Relaxed point defects in Cu2InGaSe4 (I-4)

Each is one defect in a periodic cell, named by the atoms that it adds and removes. Nearby atoms may have rearranged, and its site needn't be the most stable one. Unless it was free, the lattice is the bulk crystal's, which may come from another functional.

Cu in place of one Se atom (Cu13Ga6In6Se23, charge -1), loosely relaxed in r2SCAN:
48
Lattice="2.8511 -8.5534 -5.7014 2.8511 8.5534 -5.7014 8.5534 -2.8511 5.7014" pbc="T T T"
Cu 6.468 0.985 -9.584
Cu 5.834 -2.772 -8.517
Ga 8.281 0.183 -8.398
Cu 5.584 3.027 -8.36
Se 4.256 -4.151 -7.297
Se 4.279 1.485 -7.129
Se 7.327 -1.669 -6.972
Cu 2.915 -2.88 -5.775
In 4.972 -6.249 -5.674
In 11.396 -0.042 -5.709
Cu 2.913 2.901 -5.691
In 5.8 -0.098 -5.646
Cu 8.533 -3.148 -5.515
Se 6.947 -4.483 -4.305
Se 13.219 -3.936 -4.232
Se 9.91 -1.586 -4.193
Se 4.18 -1.533 -4.209
Se 7.246 1.513 -4.175
Se 4.254 4.236 -4.201
Cu 8.526 -5.667 -2.927
Ga 5.74 -2.946 -2.931
Cu 2.916 0.059 -2.88
Ga 11.492 -2.835 -2.845
Cu 8.59 -0.031 -2.845
Ga 5.693 2.823 -2.786
Se 9.985 -9.951 -1.712
Se 10.103 -4.376 -1.556
Se 1.402 -1.323 -1.552
Se 7.024 -1.358 -1.533
Se 10.134 1.347 -1.53
Se 7.109 4.379 -1.489
Se 7.13 -7.03 -1.442
Se 4.393 -4.35 -1.428
Se 4.306 1.386 -1.442
In 8.601 -2.823 -0.069
Cu 5.764 -5.73 0.022
In 2.923 -2.765 0.049
Cu 5.687 0.016 -0.018
In 8.752 2.986 -0.015
Se 10.125 -7.067 1.444
Se 10.091 -1.306 1.447
Se 7.097 1.465 1.353
Se 7.084 -4.312 1.467
Se 4.287 -1.184 1.54
Cu 5.604 -2.816 2.735
Ga 8.573 0.154 2.743
Ga 8.603 -5.684 2.796
Cu 8.633 -2.59 5.356

Cu in place of one Se atom (Cu13Ga6In6Se23, charge -3), loosely relaxed in r2SCAN:
48
Lattice="2.8511 -8.5534 -5.7014 2.8511 8.5534 -5.7014 8.5534 -2.8511 5.7014" pbc="T T T"
Se 5.039 -0.665 -9.769
Cu 5.799 -2.668 -8.523
Ga 8.38 0.261 -8.406
Cu 5.503 3.04 -8.271
Se 4.224 -4.162 -7.369
Se 7.39 -1.635 -6.989
Se 4.18 1.543 -7.008
Cu 2.912 -2.886 -5.819
In 5.087 -6.184 -5.693
In 5.805 -0.08 -5.726
In 11.453 -0.075 -5.659
In 5.7 5.735 -5.66
Cu 8.604 -3.177 -5.581
Cu 8.605 2.833 -5.632
Se 7.007 -4.463 -4.325
Se 4.199 -1.54 -4.258
Se 9.936 -1.629 -4.212
Se 7.204 1.499 -4.201
Se 4.141 4.255 -4.204
Cu 3.776 -7.418 -3.889
Ga 5.728 -2.971 -2.968
Cu 8.535 -5.741 -2.93
Ga 11.6 -2.803 -2.886
Cu 8.576 -0.055 -2.896
Cu 2.888 0.026 -2.93
Ga 11.404 2.813 -2.868
Cu 8.377 5.682 -2.932
Ga 5.653 2.858 -2.816
Se 9.964 -10.025 -1.678
Se 10.139 -4.375 -1.629
Se 7.026 -1.411 -1.586
Se 1.387 -1.338 -1.57
Se 10.046 1.337 -1.578
Se 4.289 1.352 -1.503
Se 7.102 4.237 -1.506
Se 4.394 -4.371 -1.437
Se 7.184 -7.015 -1.344
Cu 0.253 0.414 -0.379
In 8.609 -2.877 -0.105
Cu 5.611 -0.128 -0.116
Cu 11.32 0.104 0.029
In 8.83 3.031 0.379
Se 6.886 1.262 1.357
Se 10.155 -7.052 1.464
Se 7.086 -4.304 1.485
Se 4.242 -1.269 1.514
Se 10.013 -1.325 1.452
Ga 8.441 0.124 2.731

Cu in place of one Ga atom (Cu13Ga5In6Se24, charge -2), relaxed in r2SCAN:
48
Lattice="2.8511 -8.5534 -5.7014 2.8511 8.5534 -5.7014 8.5534 -2.8511 5.7014" pbc="T T T"
Cu 5.707 -0.004 -11.389
Cu 5.727 -2.889 -8.583
Ga 8.555 -0.04 -8.558
Cu 5.696 2.857 -8.517
Se 4.209 -4.191 -7.177
Se 7.206 -1.536 -7.194
Se 4.19 1.512 -7.164
In 5.752 -5.787 -5.753
Cu 2.857 -2.852 -5.693
Cu 8.601 -2.863 -5.708
In 5.794 0.048 -5.662
In 11.402 -0.007 -5.705
Cu 8.554 2.799 -5.698
Cu 2.852 2.905 -5.686
In 5.617 5.652 -5.651
Se 4.185 -7.206 -4.184
Se 7.205 -4.194 -4.232
Se 12.927 -4.204 -4.193
Se 4.197 -1.487 -4.225
Se 9.899 -1.504 -4.194
Se 7.22 1.53 -4.19
Se 4.197 4.161 -4.181
Cu 8.567 -5.7 -2.884
Ga 5.686 -2.861 -2.866
Ga 11.431 -2.845 -2.852
Cu 8.525 0.011 -2.884
Cu 5.716 2.838 -2.851
Cu 2.864 0.01 -2.817
Ga 11.371 2.851 -2.835
Cu 8.532 5.684 -2.793
Se 10.076 -10.06 -1.497
Se 7.065 -7.047 -1.524
Se 4.357 -4.354 -1.472
Se 10.06 -4.365 -1.498
Se 1.333 -1.337 -1.507
Se 7.036 -1.341 -1.502
Se 4.383 1.335 -1.528
Se 10.026 1.335 -1.496
Se 7.016 4.354 -1.517
In 8.511 2.928 -0.054
In 8.543 -2.845 0
Cu 5.649 0.005 -0.011
Se 10.059 -7.042 1.501
Se 7.023 -4.355 1.484
Se 4.365 -1.374 1.486
Se 10.076 -1.343 1.484
Se 7.055 1.338 1.462
Ga 8.571 0.022 2.841

Cu in place of one Ga atom (Cu13Ga5In6Se24, charge -1, atomic moments summing to 0.9 μB), relaxed in r2SCAN:
48
Lattice="2.8511 -8.5534 -5.7014 2.8511 8.5534 -5.7014 8.5534 -2.8511 5.7014" pbc="T T T"
Cu 5.703 -0.008 -11.393
Cu 5.724 -2.896 -8.582
Ga 8.555 -0.032 -8.556
Cu 5.697 2.855 -8.525
Se 4.214 -4.196 -7.176
Se 7.205 -1.534 -7.194
Se 4.19 1.517 -7.171
In 5.749 -5.783 -5.729
Cu 2.856 -2.854 -5.7
Cu 8.602 -2.861 -5.721
In 5.772 0.041 -5.663
Cu 8.557 2.802 -5.712
In 5.642 5.656 -5.661
Se 4.181 -7.211 -4.185
Se 7.215 -4.19 -4.232
Se 12.932 -4.203 -4.189
Se 4.19 -1.492 -4.222
Se 9.892 -1.5 -4.201
Se 7.217 1.554 -4.199
Se 4.197 4.148 -4.192
Cu 8.563 -5.704 -2.887
Ga 5.693 -2.858 -2.866
Cu 8.522 0.022 -2.887
Ga 11.42 -2.848 -2.838
Cu 2.859 0.009 -2.819
Cu 5.708 2.842 -2.837
Ga 11.386 2.854 -2.835
Cu 8.537 5.684 -2.806
Se 10.072 -10.067 -1.493
Se 7.066 -7.044 -1.521
Se 4.363 -4.359 -1.482
Se 10.055 -4.372 -1.499
Se 1.339 -1.338 -1.495
Se 7.04 -1.331 -1.503
Se 4.37 1.336 -1.524
Se 10.024 1.34 -1.494
Se 7.032 4.358 -1.516
In 8.557 -8.555 -0.003
In 8.546 -2.847 0.004
Cu 5.649 -0.001 -0.02
Cu 11.399 0.049 0.006
In 8.508 2.919 -0.029
Se 10.066 -7.041 1.501
Se 7.027 -4.357 1.487
Se 4.368 -1.37 1.489
Se 10.075 -1.343 1.489
Se 7.048 1.331 1.467
Ga 8.565 0.015 2.853

Cu in place of one In atom (Cu13Ga6In5Se24, charge -2), relaxed in r2SCAN:
48
Lattice="2.8511 -8.5534 -5.7014 2.8511 8.5534 -5.7014 8.5534 -2.8511 5.7014" pbc="T T T"
Cu 5.705 -0.003 -11.382
Cu 5.774 -2.822 -8.494
Ga 8.478 -0.076 -8.484
Cu 5.652 2.816 -8.498
Se 4.201 -4.184 -7.192
Se 7.108 -1.414 -7.076
Se 4.306 1.414 -7.084
In 5.721 -5.712 -5.702
Cu 2.898 -2.804 -5.667
Cu 8.511 -2.817 -5.738
Cu 5.701 0.001 -5.697
In 11.383 0.007 -5.682
Cu 2.912 2.816 -5.742
Cu 8.508 2.798 -5.671
In 5.709 5.677 -5.701
Se 4.29 -1.402 -4.322
Se 7.119 1.398 -4.324
Se 4.194 -7.198 -4.198
Se 7.212 -4.184 -4.206
Se 12.927 -4.202 -4.185
Se 9.894 -1.521 -4.204
Se 4.191 4.192 -4.198
Ga 5.623 -2.792 -2.925
Cu 2.883 -0.065 -2.898
Cu 8.517 0.036 -2.905
Ga 5.768 2.776 -2.934
Ga 11.41 2.834 -2.851
Cu 8.548 -5.695 -2.841
Ga 11.472 -2.774 -2.783
Cu 8.548 5.69 -2.846
Se 10.056 -10.064 -1.488
Se 7.04 -7.052 -1.504
Se 4.366 -4.368 -1.505
Se 10.074 -4.361 -1.495
Se 1.348 -1.34 -1.495
Se 7.046 -1.345 -1.51
Se 4.353 1.328 -1.513
Se 10.057 1.319 -1.499
Se 7.024 4.353 -1.504
In 8.547 -2.86 -0.013
Cu 5.702 -0.005 -0.005
In 8.57 2.879 -0.015
Se 10.09 -7.043 1.489
Se 7.032 -4.381 1.487
Se 4.355 -1.343 1.496
Se 10.077 -1.347 1.48
Se 7.048 1.351 1.483
Ga 8.568 -0.003 2.844

Cu in place of one In atom (Cu13Ga6In5Se24, charge -1, atomic moments summing to 0.9 μB), relaxed in r2SCAN:
48
Lattice="2.8511 -8.5534 -5.7014 2.8511 8.5534 -5.7014 8.5534 -2.8511 5.7014" pbc="T T T"
Cu 5.709 -0.003 -11.39
Cu 5.77 -2.825 -8.505
Ga 8.487 -0.054 -8.49
Cu 5.648 2.816 -8.506
Se 4.203 -4.181 -7.193
Se 7.096 -1.412 -7.089
Se 4.317 1.411 -7.094
In 5.721 -5.708 -5.7
Cu 2.897 -2.808 -5.67
Cu 8.505 -2.812 -5.743
Cu 5.703 -0.001 -5.695
In 11.395 0.007 -5.689
Cu 2.914 2.816 -5.747
Cu 8.505 2.797 -5.68
In 5.712 5.686 -5.702
Se 4.291 -1.409 -4.322
Se 7.12 1.412 -4.318
Se 4.191 -7.197 -4.202
Se 7.212 -4.175 -4.204
Se 12.933 -4.201 -4.195
Se 9.895 -1.517 -4.202
Se 4.194 4.192 -4.199
Ga 5.632 -2.788 -2.903
Cu 2.89 -0.063 -2.901
Cu 8.511 0.034 -2.906
Ga 5.755 2.78 -2.91
Cu 8.55 5.686 -2.853
Cu 8.545 -5.695 -2.847
Ga 11.464 -2.802 -2.789
Ga 11.414 2.837 -2.846
Se 10.058 -10.07 -1.491
Se 7.043 -7.044 -1.498
Se 4.364 -4.367 -1.505
Se 10.068 -4.371 -1.494
Se 1.355 -1.335 -1.497
Se 7.051 -1.341 -1.5
Se 4.35 1.324 -1.507
Se 10.058 1.309 -1.502
Se 7.024 4.367 -1.501
In 8.546 -2.865 -0.003
Cu 5.695 -0.011 -0.004
In 8.562 2.868 -0.003
Se 10.094 -7.042 1.491
Se 7.029 -4.388 1.488
Se 4.351 -1.342 1.507
Se 10.083 -1.349 1.48
Se 7.04 1.345 1.486
Ga 8.567 -0.002 2.85

Ga in place of one Se atom (Cu12Ga7In6Se23, charge +1), relaxed in r2SCAN:
48
Lattice="2.8511 -8.5534 -5.7014 2.8511 8.5534 -5.7014 8.5534 -2.8511 5.7014" pbc="T T T"
Cu 5.823 -2.79 -8.594
Ga 8.376 -0.072 -8.435
Cu 5.514 3.002 -8.436
Se 4.222 -4.081 -7.329
Se 4.262 1.457 -7.17
Se 7.259 -1.689 -7.016
Cu 2.902 -2.85 -5.751
In 5.416 -5.762 -5.721
In 11.364 0.004 -5.685
Cu 2.913 2.861 -5.715
Cu 8.625 -3.037 -5.582
In 5.779 -0.073 -5.634
Se 7.146 -4.321 -4.22
Se 13.018 -4.134 -4.21
Se 4.173 -1.515 -4.192
Se 9.892 -1.54 -4.185
Se 7.245 1.518 -4.189
Se 4.238 4.202 -4.229
Ga 3.936 -7.273 -4.069
Ga 5.73 -2.879 -2.896
Cu 2.9 0.049 -2.857
Cu 8.546 -5.717 -2.847
Ga 11.417 -2.856 -2.848
Cu 8.562 -0.009 -2.844
Ga 5.704 2.836 -2.819
Se 10.05 -9.948 -1.582
Se 7.038 -7.079 -1.51
Se 4.373 -4.392 -1.51
Se 10.067 -4.371 -1.516
Se 1.386 -1.283 -1.487
Se 7.022 -1.326 -1.507
Se 10.124 1.324 -1.529
Se 4.328 1.377 -1.454
Se 7.111 4.37 -1.507
Cu 11.218 5.687 -0.178
Cu 5.736 -5.737 -0.018
In 2.902 -2.831 0.014
In 8.573 -2.816 -0.038
Cu 5.678 -0.002 -0.016
In 8.622 2.847 -0.036
Se 10.078 -6.995 1.437
Se 7.049 1.384 1.427
Se 7.047 -4.325 1.458
Se 4.335 -1.276 1.52
Se 10.113 -1.328 1.452
Ga 8.56 -5.641 2.847
Cu 5.706 -2.814 2.808
Ga 8.604 0.094 2.762

Ga in place of one Se atom (Cu12Ga7In6Se23, charge +3), relaxed in r2SCAN:
48
Lattice="2.8511 -8.5534 -5.7014 2.8511 8.5534 -5.7014 8.5534 -2.8511 5.7014" pbc="T T T"
Cu 5.751 -2.877 -8.501
Ga 8.515 -0.089 -8.462
Cu 5.509 2.975 -8.428
Se 4.168 -4.15 -7.228
Se 4.232 1.464 -7.156
Se 7.231 -1.636 -7.081
In 5.541 -5.767 -5.696
In 11.366 -0.01 -5.657
Cu 2.867 2.841 -5.688
Cu 8.569 2.804 -5.718
Cu 8.583 -2.984 -5.621
In 5.75 -0.062 -5.61
In 5.712 5.675 -5.647
Se 7.153 -4.27 -4.203
Se 4.151 -1.537 -4.194
Se 9.875 -1.542 -4.174
Se 7.239 1.511 -4.17
Se 4.193 4.16 -4.183
Se 12.997 -4.194 -4.141
Ga 3.837 -7.296 -4.025
Cu 8.525 -5.718 -2.866
Cu 8.559 5.69 -2.852
Ga 5.694 -2.864 -2.845
Ga 11.393 -2.871 -2.816
Cu 2.875 -0.009 -2.841
Cu 8.556 -0.014 -2.839
Ga 5.699 2.823 -2.798
Ga 11.381 2.891 -2.803
Se 10.041 -10.013 -1.513
Se 7.042 -7.067 -1.5
Se 4.35 -4.415 -1.489
Se 10.035 -4.388 -1.504
Se 1.375 -1.308 -1.451
Se 7.036 -1.334 -1.495
Se 10.084 1.31 -1.487
Se 7.078 4.362 -1.479
Se 4.319 1.317 -1.447
Cu 11.221 5.619 -0.105
Cu 11.383 -5.712 -0.039
In 8.544 -2.845 0.001
Cu 5.682 -0.032 -0.017
In 8.58 2.823 0.005
Se 10.054 -7.003 1.475
Se 7.021 -4.362 1.485
Se 10.103 -1.369 1.486
Se 4.378 -1.333 1.518
Se 7.032 1.342 1.474
Ga 8.583 0.018 2.8

Ga in place of one Se atom (Cu12Ga7In6Se23, charge -1), relaxed in r2SCAN:
48
Lattice="2.8511 -8.5534 -5.7014 2.8511 8.5534 -5.7014 8.5534 -2.8511 5.7014" pbc="T T T"
Cu 5.787 -2.83 -8.547
Cu 5.427 2.988 -8.377
Se 4.266 -4.161 -7.245
Se 7.297 -1.598 -7.134
Se 4.18 1.434 -7.104
Cu 2.945 -2.852 -5.741
Cu 8.632 -2.925 -5.669
In 5.8 -0.093 -5.69
Cu 2.863 2.869 -5.677
In 5.528 -5.907 -5.542
Se 7.256 -4.24 -4.239
Se 12.93 -4.237 -4.231
Se 4.217 -1.517 -4.183
Se 9.942 -1.525 -4.204
Se 7.267 1.504 -4.231
Se 4.238 4.211 -4.239
Ga 3.72 -7.25 -4.132
Ga 5.526 -8.371 -2.885
Ga 5.778 -2.903 -2.909
Ga 11.428 -2.887 -2.861
Cu 8.578 -0.014 -2.857
Ga 5.723 2.825 -2.868
Cu 8.551 -5.704 -2.829
Cu 2.911 0.03 -2.826
Se 10.002 -10.01 -1.625
Se 7.107 -7.061 -1.455
Se 4.385 -4.426 -1.545
Se 10.09 -4.382 -1.491
Se 1.359 -1.259 -1.451
Se 7.055 -1.345 -1.51
Se 10.098 1.342 -1.516
Se 4.394 1.385 -1.497
Se 7.097 4.358 -1.536
Cu 11.17 5.697 -0.131
In 8.608 -8.548 0.024
Cu 5.763 -5.709 -0.015
In 2.917 -2.846 -0.023
In 8.594 -2.826 -0.027
Cu 5.695 -0.018 -0.031
In 8.536 2.815 -0.018
Se 10.083 -6.946 1.494
Se 7.046 -4.308 1.467
Se 4.306 -1.281 1.461
Se 10.089 -1.333 1.496
Se 7.021 1.339 1.468
Cu 5.628 -2.81 2.747
Ga 8.598 0.083 2.838
Ga 8.55 -5.615 2.867

Ga in place of one Se atom (Cu12Ga7In6Se23, charge -3), loosely relaxed in r2SCAN:
48
Lattice="2.8511 -8.5534 -5.7014 2.8511 8.5534 -5.7014 8.5534 -2.8511 5.7014" pbc="T T T"
Cu 5.715 -2.763 -8.528
Cu 5.497 2.904 -8.391
Se 4.214 -4.192 -7.269
Se 7.285 -1.604 -7.094
Se 4.085 1.499 -6.996
Cu 2.879 -2.92 -5.727
In 5.762 -0.066 -5.716
In 11.43 -0.014 -5.66
In 5.335 -6.079 -5.569
Cu 8.567 -2.97 -5.595
Se 7.156 -4.334 -4.252
Se 13.048 -4.066 -4.258
Se 4.214 -1.559 -4.221
Se 9.915 -1.561 -4.163
Se 7.244 1.488 -4.21
Se 4.215 4.246 -4.181
Ga 3.699 -7.252 -3.947
Ga 5.541 -8.452 -2.989
Ga 5.724 -2.98 -2.896
Cu 2.916 -0.012 -2.873
Cu 8.494 -5.738 -2.812
Ga 11.462 -2.867 -2.81
Cu 8.573 -0.021 -2.829
Ga 5.708 2.827 -2.838
Cu 8.541 5.679 -2.796
Se 10.06 -10.071 -1.513
Se 4.324 -4.43 -1.485
Se 10.068 -4.414 -1.501
Se 7.029 -1.394 -1.529
Se 1.394 -1.342 -1.517
Se 4.371 1.352 -1.518
Se 10.047 1.366 -1.482
Se 7.074 4.319 -1.464
Se 7.058 -7.114 -1.441
Cu 0.153 0.085 -0.134
Cu 5.739 -5.739 -0.004
In 8.563 -2.87 -0.028
In 2.945 -2.818 0.033
Cu 5.649 -0.069 -0.049
Cu 11.326 0.098 0.118
In 8.575 2.85 0.147
Se 10.047 -7.003 1.532
Se 7.003 -4.326 1.473
Se 10.018 -1.355 1.518
Se 6.948 1.286 1.49
Se 4.403 -1.35 1.559
Ga 8.536 -5.658 2.836
Ga 8.505 0.041 2.855

Ga in place of one Se atom (Cu12Ga7In6Se23, charge +2, atomic moments summing to 0.8 μB), relaxed in r2SCAN:
48
Lattice="2.8511 -8.5534 -5.7014 2.8511 8.5534 -5.7014 8.5534 -2.8511 5.7014" pbc="T T T"
Cu 5.777 -2.85 -8.533
Ga 8.436 -0.099 -8.441
Cu 5.512 2.972 -8.428
Se 4.185 -4.124 -7.268
Se 4.241 1.451 -7.153
Se 7.236 -1.681 -7.03
In 5.455 -5.784 -5.689
In 11.36 -0.009 -5.66
Cu 2.88 2.838 -5.689
Cu 8.57 2.8 -5.709
In 5.725 5.688 -5.656
Cu 8.589 -3.028 -5.587
In 5.753 -0.079 -5.607
Se 7.136 -4.309 -4.199
Se 13.001 -4.173 -4.16
Se 9.877 -1.552 -4.171
Se 4.151 -1.535 -4.178
Se 7.233 1.506 -4.169
Se 4.207 4.17 -4.195
Ga 3.904 -7.299 -4.036
Ga 5.704 -2.881 -2.857
Cu 8.526 -5.729 -2.845
Ga 11.398 -2.872 -2.818
Cu 2.881 0.015 -2.833
Cu 8.555 -0.02 -2.834
Ga 5.691 2.817 -2.796
Ga 11.391 2.89 -2.817
Se 10.038 -9.992 -1.534
Se 7.029 -7.086 -1.496
Se 4.354 -4.415 -1.49
Se 10.038 -4.387 -1.498
Se 1.373 -1.304 -1.456
Se 7.022 -1.337 -1.493
Se 10.097 1.308 -1.494
Se 7.085 4.352 -1.478
Se 4.315 1.341 -1.433
Cu 11.212 5.643 -0.124
Cu 11.41 -5.711 -0.035
In 8.547 -2.836 -0.004
Cu 5.673 -0.027 -0.004
In 8.595 2.823 0
Se 10.062 -7.007 1.467
Se 7.027 -4.355 1.485
Se 10.098 -1.359 1.485
Se 4.351 -1.32 1.531
Se 7.031 1.353 1.463
Cu 5.699 -2.854 2.846
Ga 8.584 0.046 2.795

Ga in place of one Se atom (Cu12Ga7In6Se23, charge -2, atomic moments summing to 0.6 μB), relaxed in r2SCAN:
48
Lattice="2.8511 -8.5534 -5.7014 2.8511 8.5534 -5.7014 8.5534 -2.8511 5.7014" pbc="T T T"
Cu 5.775 -2.819 -8.55
Cu 5.502 2.933 -8.439
Se 4.257 -4.165 -7.254
Se 7.288 -1.589 -7.136
Se 4.151 1.468 -7.088
Cu 2.934 -2.872 -5.733
Cu 8.622 -2.917 -5.666
In 5.782 -0.074 -5.715
Cu 2.841 2.9 -5.659
In 5.495 -5.937 -5.53
Se 7.25 -4.241 -4.242
Se 12.939 -4.211 -4.243
Se 4.22 -1.52 -4.195
Se 9.948 -1.523 -4.204
Se 7.272 1.505 -4.243
Se 4.245 4.226 -4.235
Ga 3.729 -7.225 -4.124
Ga 5.513 -8.382 -2.955
Ga 5.764 -2.92 -2.902
Ga 11.438 -2.876 -2.85
Cu 8.585 -0.01 -2.859
Ga 5.73 2.828 -2.872
Cu 8.539 -5.707 -2.823
Cu 2.91 0.025 -2.831
Se 10.026 -10.038 -1.587
Se 7.091 -7.079 -1.467
Se 4.36 -4.406 -1.528
Se 10.088 -4.386 -1.491
Se 1.355 -1.274 -1.477
Se 7.055 -1.348 -1.519
Se 4.396 1.389 -1.512
Se 10.085 1.361 -1.513
Se 7.097 4.351 -1.522
Cu 11.274 5.703 -0.106
In 8.613 -8.535 0.013
Cu 5.763 -5.705 -0.03
In 2.93 -2.813 -0.022
In 8.588 -2.829 -0.027
Cu 5.682 -0.025 -0.04
In 8.537 2.818 0.019
Se 10.073 -6.955 1.506
Se 7.031 -4.308 1.46
Se 4.343 -1.298 1.492
Se 10.072 -1.328 1.503
Se 7.002 1.325 1.479
Ga 8.56 -5.619 2.841
Cu 5.654 -2.819 2.79
Ga 8.573 0.067 2.853

Ga in place of one Cu atom (Cu11Ga7In6Se24, charge +2), loosely relaxed in r2SCAN:
48
Lattice="2.8511 -8.5534 -5.7014 2.8511 8.5534 -5.7014 8.5534 -2.8511 5.7014" pbc="T T T"
Cu 5.732 -2.867 -8.55
Cu 5.66 2.875 -8.563
Ga 8.578 -0.078 -8.514
Se 4.184 -4.146 -7.199
Se 7.184 -1.529 -7.18
Se 4.207 1.529 -7.199
In 5.769 -5.633 -5.783
Ga 2.855 -8.55 -5.693
Cu 8.529 -2.871 -5.696
In 5.688 0.005 -5.681
Cu 2.86 2.834 -5.7
In 11.333 0.053 -5.641
In 5.762 5.635 -5.638
Se 4.207 -7.171 -4.212
Se 7.216 -4.197 -4.191
Se 12.9 -4.216 -4.214
Se 4.168 -1.5 -4.196
Se 9.85 -1.514 -4.216
Se 7.229 1.508 -4.219
Se 4.174 4.177 -4.209
Ga 5.696 -2.838 -2.852
Cu 8.533 -0.004 -2.852
Ga 5.711 2.832 -2.869
Ga 11.324 2.823 -2.895
Cu 8.556 -5.7 -2.842
Ga 11.363 -2.781 -2.815
Cu 2.863 0.023 -2.838
Cu 8.55 5.665 -2.844
Se 10.042 -10.05 -1.492
Se 7.031 -7.031 -1.521
Se 4.348 -4.379 -1.521
Se 10.07 -4.368 -1.517
Se 1.363 -1.349 -1.493
Se 7.038 -1.329 -1.495
Se 4.378 1.321 -1.489
Se 10.063 1.298 -1.501
Se 7.024 4.371 -1.497
In 8.499 2.789 -0.077
Cu 5.688 -5.705 -0.016
Cu 11.4 -5.669 0.003
In 8.552 -2.848 -0.032
Cu 5.725 0.002 0.011
Se 10.066 -7.009 1.483
Se 7.019 -4.347 1.464
Se 10.087 -1.365 1.479
Se 4.404 -1.345 1.501
Se 7.04 1.339 1.513
Ga 8.635 0.033 2.799

In in place of one Se atom (Cu12Ga6In7Se23, charge +1), loosely relaxed in r2SCAN:
48
Lattice="2.8511 -8.5534 -5.7014 2.8511 8.5534 -5.7014 8.5534 -2.8511 5.7014" pbc="T T T"
Cu 5.849 -2.774 -8.615
Ga 8.43 -0.123 -8.378
Cu 5.424 3.118 -8.311
Se 4.211 -4.033 -7.368
Se 4.258 1.441 -7.157
Se 7.263 -1.723 -6.991
In 5.476 -5.674 -5.793
Cu 2.912 -2.841 -5.747
In 11.369 0 -5.667
Cu 2.91 2.862 -5.717
Cu 8.644 -3.053 -5.565
In 5.79 -0.084 -5.628
Se 7.161 -4.316 -4.198
Se 13 -4.146 -4.222
Se 4.175 -1.513 -4.185
Se 9.894 -1.541 -4.178
Se 7.256 1.513 -4.194
Se 4.243 4.199 -4.234
In 3.881 -7.276 -4.098
Ga 5.731 -2.873 -2.889
Cu 2.901 0.061 -2.858
Cu 8.56 -5.723 -2.835
Ga 11.41 -2.864 -2.846
Cu 8.561 -0.012 -2.839
Ga 5.719 2.836 -2.834
Se 10.032 -9.931 -1.601
Se 7.058 -7.085 -1.491
Se 4.384 -4.378 -1.484
Se 10.064 -4.369 -1.504
Se 1.392 -1.295 -1.506
Se 7.021 -1.321 -1.502
Se 10.126 1.318 -1.532
Se 4.345 1.386 -1.468
Se 7.112 4.366 -1.509
Cu 11.099 5.571 -0.308
Cu 5.745 -5.745 -0.014
In 2.899 -2.822 0.025
In 8.568 -2.809 -0.036
Cu 5.675 0.002 -0.012
In 8.609 2.828 -0.048
Se 10.084 -6.986 1.438
Se 7.041 1.383 1.426
Se 7.052 -4.33 1.456
Se 4.351 -1.292 1.526
Se 10.11 -1.323 1.454
Ga 8.558 -5.647 2.841
Cu 5.717 -2.832 2.809
Ga 8.608 0.103 2.754

In in place of one Se atom (Cu12Ga6In7Se23, charge +3), relaxed in r2SCAN:
48
Lattice="2.8511 -8.5534 -5.7014 2.8511 8.5534 -5.7014 8.5534 -2.8511 5.7014" pbc="T T T"
Cu 5.747 -2.899 -8.501
Ga 8.626 -0.14 -8.415
Cu 5.419 3.11 -8.297
Se 4.164 -4.152 -7.21
Se 4.224 1.443 -7.159
Se 7.226 -1.62 -7.104
In 5.68 -5.68 -5.756
Cu 2.871 2.839 -5.697
Cu 8.572 2.808 -5.703
Cu 8.583 -2.97 -5.633
In 5.753 -0.056 -5.602
In 11.363 -0.013 -5.644
In 5.693 5.681 -5.635
Se 7.181 -4.236 -4.172
Se 4.156 -1.527 -4.188
Se 9.872 -1.544 -4.178
Se 7.251 1.503 -4.178
Se 4.189 4.153 -4.183
In 3.742 -7.289 -4.073
Se 12.958 -4.232 -4.137
Cu 8.542 -5.72 -2.853
Ga 11.372 -2.885 -2.823
Ga 5.684 -2.844 -2.83
Cu 2.87 0.005 -2.842
Cu 8.558 -0.02 -2.834
Ga 5.714 2.818 -2.827
Ga 11.373 2.876 -2.819
Cu 8.568 5.677 -2.844
Se 10.03 -10.004 -1.517
Se 7.056 -7.053 -1.485
Se 4.359 -4.39 -1.456
Se 10.035 -4.388 -1.489
Se 1.374 -1.328 -1.476
Se 7.041 -1.331 -1.491
Se 4.35 1.306 -1.464
Se 10.086 1.302 -1.494
Se 7.068 4.355 -1.484
Cu 11.091 5.471 -0.222
Cu 11.397 -5.689 -0.025
In 8.546 -2.838 0.002
Cu 5.706 -0.021 -0.002
In 8.558 2.794 -0.016
Se 10.056 -6.998 1.464
Se 7.027 -4.36 1.485
Se 4.404 -1.351 1.507
Se 10.105 -1.364 1.486
Se 7.032 1.34 1.491
Ga 8.593 0.014 2.796

In in place of one Se atom (Cu12Ga6In7Se23, charge -1), loosely relaxed in r2SCAN:
48
Lattice="2.8511 -8.5534 -5.7014 2.8511 8.5534 -5.7014 8.5534 -2.8511 5.7014" pbc="T T T"
Cu 5.787 -2.848 -8.522
Ga 8.381 0.158 -8.52
Cu 5.314 3.108 -8.184
Se 4.247 -4.166 -7.245
Se 7.29 -1.64 -7.089
Se 4.146 1.404 -7.033
Cu 2.937 -2.884 -5.709
In 5.798 -0.128 -5.654
In 5.562 -5.906 -5.573
Cu 8.619 -2.973 -5.63
In 11.485 -0.032 -5.624
Cu 2.842 2.879 -5.649
Se 7.255 -4.276 -4.194
Se 12.904 -4.284 -4.215
Se 9.936 -1.561 -4.182
Se 4.214 -1.55 -4.155
Se 7.269 1.474 -4.208
Se 4.228 4.195 -4.212
In 3.546 -7.225 -4.113
Ga 5.772 -2.931 -2.879
Ga 5.726 2.807 -2.86
Cu 8.547 -5.74 -2.785
Ga 11.417 -2.908 -2.832
Cu 2.912 0.025 -2.827
Cu 8.582 -0.047 -2.843
Se 9.964 -10.032 -1.64
Se 4.392 -4.436 -1.481
Se 10.088 -4.412 -1.462
Se 7.054 -1.368 -1.493
Se 1.363 -1.285 -1.461
Se 10.083 1.326 -1.503
Se 4.409 1.357 -1.501
Se 7.083 4.332 -1.512
Se 7.129 -7.1 -1.395
Cu 11.049 5.526 -0.254
Cu 5.773 -5.748 0.025
In 2.898 -2.857 0.009
In 8.588 -2.851 -0.008
Cu 5.696 -0.042 -0.018
In 8.504 2.768 -0.001
Se 10.062 -6.934 1.544
Se 7.021 -4.313 1.489
Se 4.287 -1.284 1.472
Se 10.077 -1.345 1.513
Se 6.994 1.309 1.497
Cu 5.577 -2.82 2.756
Ga 8.516 -5.614 2.886
Ga 8.583 0.06 2.852
